Relaxed crystal structures

AgScO2 (Pna21), relaxed in r2SCAN:
{"group": "Pna2_1", "cell": {"a": 5.93, "b": 7.181, "c": 5.767}, "sites": [["Sc", "4a", 0.0906, 0.1237, 0], ["Ag", "4a", 0.4254, 0.1379, 0.5066], ["O", "4a", 0.0498, 0.0891, 0.3382], ["O", "4a", 0.4131, 0.1524, 0.9142]]}
